Hf5Bi2N3 (R-3m)

This crystal was derived from Ti5In2N3 (R-3m; itself a constructed crystal) by replacing Ti by Hf, then replacing In by Bi.

How was it computed?
r2SCAN: meta-GGA DFT (VASP), gave the structure
PBEsol: plane-wave DFT (VASP), relaxed for itself
vdW-DF2: plane-wave DFT (VASP), relaxed for itself

Computing times, on virtual CPUs of a shared Intel Xeon server
Method | k-points | One run
r2SCAN (VASP) | 11×11×11 | 4.7 min on 16 CPUs
PBEsol (VASP) | 11×11×11 | 3.3 min on 8 CPUs
vdW-DF2 (VASP) | 11×11×11 | 3.3 min on 16 CPUs
One run is the wall time to compute the 10-atom cell from scratch, at fixed geometry with those k-points, plus any analysis of its bands, orbitals and charges, which differs between methods.

vdW-DF2 is the second nonlocal van der Waals functional, made for molecules. The density of states is a broadened average over interpolated bands, and can be 20% or more from the value at the Fermi level itself.

Where are the atoms?
The crystal is trigonal (R-3m). Its primitive cell in POSCAR format:
Hf5Bi2N3
1.0
3.3051 0 0
-1.6526 -2.8623 0
0 1.9082 -17.0438
N Hf Bi
3 5 2
Direct
0.5 0 0.5
0.6424 0.2848 0.9272
0.3576 0.7152 0.0728
0 0 0
0.81 0.6201 0.4301
0.19 0.3799 0.5699
0.7158 0.4315 0.1473
0.2842 0.5685 0.8527
0.9038 0.8076 0.7114
0.0962 0.1924 0.2886

What does the calculation predict?
Formation energy (eV/atom): r2SCAN gives −1.077, PBEsol gives −1.132, vdW-DF2 gives −0.778
Volume per atom (Å³): r2SCAN gives 16.12, PBEsol gives 15.86, vdW-DF2 gives 17.76
Density of states at E_F (states/eV per atom): r2SCAN gives 0.47, PBEsol gives 0.53, vdW-DF2 gives 0.53

It has no band gap in r2SCAN, and the states at the Fermi level are mainly Hf d. The machine-learned potential PET-OMat-S has no result, as its relaxation didn't settle in 90 steps.